Relaxed structures: Fm-3m NdN(100) on Fm-3m Ar(100)

5 cells of NdN(100) on 5 of Ar(100), with [03-1] along [01-3]; the film is strained by +0.6% and +0.6% in the plane and −0.1% along its normal. The learned potential PET-MAD placed the film on the substrate, for up to three pairs of terminations. DFT then relaxed up to 6 Å on each side of the interface, with the rest of the substrate held and the rest of the film rigid, and the same atoms of each slab alone.

The interface (35 Ar, 45 N and 45 Nd atoms), relaxed in r2SCAN+rVV10:
125
Lattice="3.6603 7.3206 0 -7.3206 3.6603 0 0 0 53.76" pbc="T T F"
Ar -3.716 3.652 6.618
Ar -0.056 3.652 6.618
Ar -3.716 7.312 6.618
Ar -0.056 7.312 6.618
Ar 3.604 7.312 6.618
Ar -1.859 1.823 9.358
Ar -5.52 5.484 9.358
Ar -1.859 5.484 9.358
Ar 1.801 5.484 9.358
Ar -1.859 9.144 9.358
Ar 0 0 12.086
Ar -3.66 3.66 12.086
Ar 0 3.66 12.086
Ar -3.66 7.321 12.086
Ar 0 7.321 12.086
Ar -1.83 1.83 14.674
Ar -5.49 5.49 14.674
Ar -1.83 5.49 14.674
Ar 1.83 5.49 14.674
Ar -1.83 9.151 14.674
Ar 0 0 17.262
Ar -3.66 3.66 17.262
Ar 0 3.66 17.262
Ar -3.66 7.321 17.262
Ar 0 7.321 17.262
Ar -1.754 9.188 19.82
Ar -1.837 1.952 19.944
Ar -5.543 5.425 19.869
Ar -1.955 5.586 20.015
Ar 1.906 5.503 20.149
Ar -0.873 0.603 23.045
Ar -3.412 3.651 22.956
Ar -0.245 6.051 23.072
Ar -5.664 6.723 23.081
Ar -2.7 8.572 23.082
Nd -1.103 0.682 26.46
N -0.736 3.254 26.544
Nd -3.299 3.611 26.459
N -5.859 3.984 26.544
N 2.193 5.45 26.545
Nd -0.37 5.806 26.461
N -2.932 6.181 26.544
Nd -5.493 6.539 26.461
N -0.002 8.379 26.544
Nd -2.566 8.736 26.461
N -1.102 0.685 28.899
N -3.298 3.613 28.898
N -0.37 5.809 28.899
N -5.494 6.541 28.899
N -2.566 8.738 28.899
Nd -0.736 3.246 28.951
Nd -5.861 3.978 28.951
Nd 2.192 5.442 28.951
Nd -2.932 6.174 28.951
Nd -0.004 8.371 28.951
Nd -1.102 0.685 31.526
N -0.736 3.247 31.526
Nd -3.298 3.613 31.526
N -5.861 3.979 31.526
N 2.192 5.443 31.526
Nd -0.37 5.81 31.526
N -2.932 6.176 31.526
Nd -5.494 6.542 31.526
N -0.004 8.372 31.526
Nd -2.566 8.738 31.526
N -1.102 0.685 34.095
Nd -0.736 3.247 34.095
N -3.298 3.613 34.095
Nd -5.861 3.979 34.095
Nd 2.192 5.443 34.095
N -0.37 5.81 34.095
Nd -2.932 6.176 34.095
N -5.494 6.542 34.095
Nd -0.004 8.372 34.095
N -2.566 8.738 34.095
Nd -1.102 0.685 36.664
N -0.736 3.247 36.664
Nd -3.298 3.613 36.664
N -5.861 3.979 36.664
N 2.192 5.443 36.664
Nd -0.37 5.81 36.664
N -2.932 6.176 36.664
Nd -5.494 6.542 36.664
N -0.004 8.372 36.664
Nd -2.566 8.738 36.664
N -1.102 0.685 39.233
Nd -0.736 3.247 39.233
N -3.298 3.613 39.233
Nd -5.861 3.979 39.233
Nd 2.192 5.443 39.233
N -0.37 5.81 39.233
Nd -2.932 6.176 39.233
N -5.494 6.542 39.233
Nd -0.004 8.372 39.233
N -2.566 8.738 39.233
Nd -1.102 0.685 41.802
N -0.736 3.247 41.802
Nd -3.298 3.613 41.802
N -5.861 3.979 41.802
N 2.192 5.443 41.802
Nd -0.37 5.81 41.802
N -2.932 6.176 41.802
Nd -5.494 6.542 41.802
N -0.004 8.372 41.802
Nd -2.566 8.738 41.802
Nd -0.735 3.246 44.451
Nd -5.859 3.978 44.451
Nd 2.194 5.442 44.451
Nd -2.931 6.174 44.451
Nd -0.003 8.37 44.451
N -1.101 0.688 44.55
N -3.297 3.616 44.55
N -0.369 5.813 44.55
N -5.494 6.545 44.55
N -2.565 8.741 44.55
N -0.731 3.244 46.917
N -5.856 3.977 46.917
N 2.197 5.441 46.917
N -2.927 6.173 46.917
N 0.001 8.369 46.917
Nd -1.1 0.684 47.03
Nd -3.296 3.612 47.03
Nd -0.368 5.809 47.03
Nd -5.493 6.541 47.03
Nd -2.564 8.737 47.03

The strained slab of Fm-3m NdN(100) alone (45 N and 45 Nd atoms), relaxed in r2SCAN+rVV10:
90
Lattice="3.6603 7.3206 0 -7.3206 3.6603 0 0 0 34.56" pbc="T T F"
Nd -1.104 0.684 7.072
Nd -3.3 3.613 7.072
Nd -0.372 5.809 7.072
Nd -5.497 6.541 7.072
Nd -2.568 8.737 7.072
N -0.736 3.248 7.162
N -5.861 3.98 7.162
N 2.192 5.444 7.162
N -2.932 6.176 7.162
N -0.004 8.372 7.162
N -1.103 0.686 9.508
N -3.3 3.614 9.508
N -0.371 5.81 9.508
N -5.496 6.542 9.508
N -2.567 8.739 9.508
Nd -0.739 3.246 9.563
Nd -5.863 3.978 9.563
Nd 2.19 5.442 9.563
Nd -2.935 6.174 9.563
Nd -0.007 8.37 9.563
Nd -1.104 0.685 12.141
N -0.738 3.247 12.141
Nd -3.3 3.613 12.141
N -5.862 3.979 12.141
N 2.19 5.443 12.141
Nd -0.372 5.809 12.141
N -2.934 6.175 12.141
Nd -5.496 6.541 12.141
N -0.006 8.371 12.141
Nd -2.568 8.737 12.141
N -1.104 0.685 14.71
Nd -0.738 3.247 14.71
N -3.3 3.613 14.71
Nd -5.862 3.979 14.71
Nd 2.19 5.443 14.71
N -0.372 5.809 14.71
Nd -2.934 6.175 14.71
N -5.496 6.541 14.71
Nd -0.006 8.371 14.71
N -2.568 8.737 14.71
Nd -1.104 0.685 17.279
N -0.738 3.247 17.279
Nd -3.3 3.613 17.279
N -5.862 3.979 17.279
N 2.19 5.443 17.279
Nd -0.372 5.809 17.279
N -2.934 6.175 17.279
Nd -5.496 6.541 17.279
N -0.006 8.371 17.279
Nd -2.568 8.737 17.279
N -1.104 0.685 19.848
Nd -0.738 3.247 19.848
N -3.3 3.613 19.848
Nd -5.862 3.979 19.848
Nd 2.19 5.443 19.848
N -0.372 5.809 19.848
Nd -2.934 6.175 19.848
N -5.496 6.541 19.848
Nd -0.006 8.371 19.848
N -2.568 8.737 19.848
Nd -1.104 0.685 22.417
N -0.738 3.247 22.417
Nd -3.3 3.613 22.417
N -5.862 3.979 22.417
N 2.19 5.443 22.417
Nd -0.372 5.809 22.417
N -2.934 6.175 22.417
Nd -5.496 6.541 22.417
N -0.006 8.371 22.417
Nd -2.568 8.737 22.417
Nd -0.737 3.245 25.067
Nd -5.861 3.977 25.067
Nd 2.192 5.442 25.067
Nd -2.933 6.174 25.067
Nd -0.004 8.37 25.067
N -1.103 0.688 25.165
N -3.299 3.616 25.165
N -0.371 5.812 25.165
N -5.495 6.544 25.165
N -2.567 8.741 25.165
N -0.733 3.244 27.533
N -5.857 3.976 27.533
N 2.195 5.44 27.533
N -2.929 6.172 27.533
N -0.001 8.368 27.533
Nd -1.102 0.684 27.646
Nd -3.298 3.612 27.646
Nd -0.37 5.808 27.646
Nd -5.494 6.54 27.646
Nd -2.566 8.736 27.646
